Relaxed structures: Ta2Ni2GeSi

In Ta2Ni2GeSi, every Ni atom was replaced by Co, Pd or Pt. Each began in the structure of Ta2Ni2GeSi, and the atoms and the lattice relaxed within its symmetry.

Ta2Ni2GeSi (Pmc21), relaxed in PBEsol (our DFT code):
{"group": "Pmc2_1", "cell": {"a": 3.702, "b": 7.059, "c": 6.192}, "sites": [["Ge", "2a", 0, 0.3651, 0.2685], ["Ni", "2a", 0, 0.3145, 0.6475], ["Ni", "2b", 0.5, 0.1716, 0.3281], ["Si", "2b", 0.5, 0.1362, 0.7023], ["Ta", "2a", 0, 0.0711, 0], ["Ta", "2b", 0.5, 0.4252, 0.9679]]}

Ta2Ni2GeSi (Pmc21), relaxed in vdW-DF2 (VASP):
{"group": "Pmc2_1", "cell": {"a": 3.778, "b": 7.336, "c": 6.406}, "sites": [["Ge", "2a", 0, 0.3694, 0.269], ["Ni", "2a", 0, 0.3116, 0.6468], ["Ni", "2b", 0.5, 0.1686, 0.3299], ["Si", "2b", 0.5, 0.1322, 0.7024], ["Ta", "2a", 0, 0.076, 0.0018], ["Ta", "2b", 0.5, 0.4176, 0.9644]]}

Ta2Ni2GeSi (Pmc21), relaxed in r2SCAN+rVV10 (our DFT code):
{"group": "Pmc2_1", "cell": {"a": 3.697, "b": 7.064, "c": 6.206}, "sites": [["Ge", "2a", 0, 0.3651, 0.269], ["Ni", "2a", 0, 0.3145, 0.6468], ["Ni", "2b", 0.5, 0.1711, 0.3289], ["Si", "2b", 0.5, 0.1363, 0.7018], ["Ta", "2a", 0, 0.0716, 0.9997], ["Ta", "2b", 0.5, 0.4246, 0.968]]}

Ta2Ni2GeSi (Pmc21), relaxed in HSE06 (our DFT code):
{"group": "Pmc2_1", "cell": {"a": 3.713, "b": 7.052, "c": 6.223}, "sites": [["Ge", "2a", 0, 0.3625, 0.27], ["Ni", "2a", 0, 0.3163, 0.6488], ["Ni", "2b", 0.5, 0.1696, 0.3272], ["Si", "2b", 0.5, 0.1388, 0.7009], ["Ta", "2a", 0, 0.0698, 0.9978], ["Ta", "2b", 0.5, 0.4268, 0.9696]]}

Ta2Co2GeSi (Pmc21), relaxed in PBEsol (our DFT code):
{"group": "Pmc2_1", "cell": {"a": 3.662, "b": 7.021, "c": 6.202}, "sites": [["Co", "2a", 0, 0.306, 0.6301], ["Co", "2b", 0.5, 0.179, 0.3474], ["Ge", "2a", 0, 0.3689, 0.2574], ["Si", "2b", 0.5, 0.1319, 0.7122], ["Ta", "2a", 0, 0.0681, 0.0045], ["Ta", "2b", 0.5, 0.4297, 0.9627]]}

Ta2Co2GeSi (Pmc21), relaxed in vdW-DF2 (VASP):
{"group": "Pmc2_1", "cell": {"a": 3.762, "b": 7.247, "c": 6.382}, "sites": [["Co", "2a", 0, 0.3045, 0.631], ["Co", "2b", 0.5, 0.1759, 0.3482], ["Ge", "2a", 0, 0.3694, 0.2564], ["Si", "2b", 0.5, 0.1313, 0.7137], ["Ta", "2a", 0, 0.0679, 0.0048], ["Ta", "2b", 0.5, 0.4279, 0.9602]]}

Ta2Co2GeSi (Pmc21), relaxed in r2SCAN+rVV10 (our DFT code):
{"group": "Pmc2_1", "cell": {"a": 3.661, "b": 7.021, "c": 6.213}, "sites": [["Co", "2a", 0, 0.3062, 0.6293], ["Co", "2b", 0.5, 0.1785, 0.3483], ["Ge", "2a", 0, 0.3686, 0.2578], ["Si", "2b", 0.5, 0.1323, 0.7118], ["Ta", "2a", 0, 0.0682, 0.0039], ["Ta", "2b", 0.5, 0.4296, 0.9632]]}

Ta2Co2GeSi (Pmc21), relaxed in HSE06 (our DFT code):
{"group": "Pmc2_1", "cell": {"a": 3.662, "b": 7.005, "c": 6.222}, "sites": [["Co", "2a", 0, 0.3056, 0.6274], ["Co", "2b", 0.5, 0.1784, 0.3507], ["Ge", "2a", 0, 0.3674, 0.2579], ["Si", "2b", 0.5, 0.1337, 0.7115], ["Ta", "2a", 0, 0.0675, 0.0026], ["Ta", "2b", 0.5, 0.4301, 0.9641]]}

Ta2Pd2GeSi (Pmc21), relaxed in PBEsol (our DFT code):
{"group": "Pmc2_1", "cell": {"a": 3.748, "b": 7.508, "c": 6.445}, "sites": [["Ge", "2a", 0, 0.385, 0.2545], ["Pd", "2a", 0, 0.3043, 0.6355], ["Pd", "2b", 0.5, 0.1779, 0.3383], ["Si", "2b", 0.5, 0.119, 0.7166], ["Ta", "2a", 0, 0.088, 0.0127], ["Ta", "2b", 0.5, 0.408, 0.9568]]}

Ta2Pd2GeSi (Pmc21), relaxed in vdW-DF2 (VASP):
{"group": "Pmc2_1", "cell": {"a": 3.772, "b": 7.935, "c": 6.767}, "sites": [["Ge", "2a", 0, 0.3918, 0.2602], ["Pd", "2a", 0, 0.3046, 0.6339], ["Pd", "2b", 0.5, 0.1697, 0.3384], ["Si", "2b", 0.5, 0.1151, 0.7125], ["Ta", "2a", 0, 0.0997, 0.0113], ["Ta", "2b", 0.5, 0.3925, 0.958]]}

Ta2Pd2GeSi (Pmc21), relaxed in r2SCAN+rVV10 (our DFT code):
{"group": "Pmc2_1", "cell": {"a": 3.734, "b": 7.54, "c": 6.48}, "sites": [["Ge", "2a", 0, 0.386, 0.2556], ["Pd", "2a", 0, 0.3046, 0.6349], ["Pd", "2b", 0.5, 0.1768, 0.3386], ["Si", "2b", 0.5, 0.1184, 0.7157], ["Ta", "2a", 0, 0.0896, 0.0126], ["Ta", "2b", 0.5, 0.406, 0.9569]]}

Ta2Pd2GeSi (Pmc21), relaxed in HSE06 (our DFT code):
{"group": "Pmc2_1", "cell": {"a": 3.736, "b": 7.542, "c": 6.506}, "sites": [["Ge", "2a", 0, 0.3857, 0.2568], ["Pd", "2a", 0, 0.305, 0.6356], ["Pd", "2b", 0.5, 0.1765, 0.3379], ["Si", "2b", 0.5, 0.1187, 0.7147], ["Ta", "2a", 0, 0.0903, 0.0117], ["Ta", "2b", 0.5, 0.4054, 0.9576]]}

Ta2Pt2GeSi (Pmc21), relaxed in PBEsol (our DFT code):
{"group": "Pmc2_1", "cell": {"a": 3.837, "b": 7.464, "c": 6.419}, "sites": [["Ge", "2a", 0, 0.3803, 0.2534], ["Pt", "2a", 0, 0.3053, 0.64], ["Pt", "2b", 0.5, 0.1708, 0.333], ["Si", "2b", 0.5, 0.1266, 0.7168], ["Ta", "2a", 0, 0.0855, 0.0122], ["Ta", "2b", 0.5, 0.4112, 0.959]]}

Ta2Pt2GeSi (Pmc21), relaxed in vdW-DF2 (VASP):
{"group": "Pmc2_1", "cell": {"a": 3.855, "b": 7.937, "c": 6.739}, "sites": [["Ge", "2a", 0, 0.3873, 0.2637], ["Pt", "2a", 0, 0.3069, 0.6396], ["Pt", "2b", 0.5, 0.1551, 0.3299], ["Si", "2b", 0.5, 0.1263, 0.7077], ["Ta", "2a", 0, 0.1019, 0.0095], ["Ta", "2b", 0.5, 0.394, 0.964]]}

Ta2Pt2GeSi (Pmc21), relaxed in r2SCAN+rVV10 (our DFT code):
{"group": "Pmc2_1", "cell": {"a": 3.817, "b": 7.486, "c": 6.461}, "sites": [["Ge", "2a", 0, 0.3816, 0.2557], ["Pt", "2a", 0, 0.3056, 0.6393], ["Pt", "2b", 0.5, 0.1691, 0.333], ["Si", "2b", 0.5, 0.126, 0.7149], ["Ta", "2a", 0, 0.0882, 0.0118], ["Ta", "2b", 0.5, 0.4081, 0.9596]]}

Ta2Pt2GeSi (Pmc21), relaxed in HSE06 (our DFT code):
{"group": "Pmc2_1", "cell": {"a": 3.816, "b": 7.481, "c": 6.491}, "sites": [["Ge", "2a", 0, 0.3824, 0.2561], ["Pt", "2a", 0, 0.3042, 0.6392], ["Pt", "2b", 0.5, 0.1699, 0.333], ["Si", "2b", 0.5, 0.1256, 0.7147], ["Ta", "2a", 0, 0.089, 0.0116], ["Ta", "2b", 0.5, 0.4076, 0.9597]]}

Ta2Pt2GeSi (Pmc21), held on the lattice of Ta2Ni2GeSi, relaxed in r2SCAN (our DFT code):
{"group": "Pmc2_1", "cell": {"a": 3.704, "b": 7.085, "c": 6.224}, "sites": [["Ge", "2a", 0, 0.3808, 0.2488], ["Pt", "2a", 0, 0.3033, 0.637], ["Pt", "2b", 0.5, 0.1778, 0.3364], ["Si", "2b", 0.5, 0.1248, 0.7216], ["Ta", "2a", 0, 0.083, 0.0132], ["Ta", "2b", 0.5, 0.4152, 0.9572]]}

Ta2Pt2GeSi (Pmc21), held on the lattice of Ta2Ni2GeSi, relaxed in PBEsol (our DFT code):
{"group": "Pmc2_1", "cell": {"a": 3.702, "b": 7.059, "c": 6.191}, "sites": [["Ge", "2a", 0, 0.3803, 0.2468], ["Pt", "2a", 0, 0.3028, 0.6371], ["Pt", "2b", 0.5, 0.179, 0.3368], ["Si", "2b", 0.5, 0.1248, 0.7233], ["Ta", "2a", 0, 0.0814, 0.0137], ["Ta", "2b", 0.5, 0.417, 0.9566]]}

Ta2Pt2GeSi (Pmc21), held on the lattice of Ta2Ni2GeSi, relaxed in vdW-DF2 (VASP):
{"group": "Pmc2_1", "cell": {"a": 3.777, "b": 7.339, "c": 6.407}, "sites": [["Ge", "2a", 0, 0.3824, 0.2495], ["Pt", "2a", 0, 0.3028, 0.6381], ["Pt", "2b", 0.5, 0.1733, 0.3348], ["Si", "2b", 0.5, 0.125, 0.7216], ["Ta", "2a", 0, 0.0854, 0.013], ["Ta", "2b", 0.5, 0.4124, 0.9574]]}

Ta2Pt2GeSi (Pmc21), held on the lattice of Ta2Ni2GeSi, relaxed in r2SCAN+rVV10 (our DFT code):
{"group": "Pmc2_1", "cell": {"a": 3.697, "b": 7.063, "c": 6.207}, "sites": [["Ge", "2a", 0, 0.3807, 0.2484], ["Pt", "2a", 0, 0.3033, 0.6369], ["Pt", "2b", 0.5, 0.1782, 0.3366], ["Si", "2b", 0.5, 0.1247, 0.7219], ["Ta", "2a", 0, 0.0826, 0.0133], ["Ta", "2b", 0.5, 0.4156, 0.9571]]}

Ta2Pt2GeSi (Pmc21), held on the lattice of Ta2Ni2GeSi, relaxed in HSE06 (our DFT code):
{"group": "Pmc2_1", "cell": {"a": 3.714, "b": 7.05, "c": 6.224}, "sites": [["Ge", "2a", 0, 0.3808, 0.2491], ["Pt", "2a", 0, 0.3024, 0.6369], ["Pt", "2b", 0.5, 0.1786, 0.3364], ["Si", "2b", 0.5, 0.125, 0.7215], ["Ta", "2a", 0, 0.0829, 0.0129], ["Ta", "2b", 0.5, 0.4153, 0.9575]]}
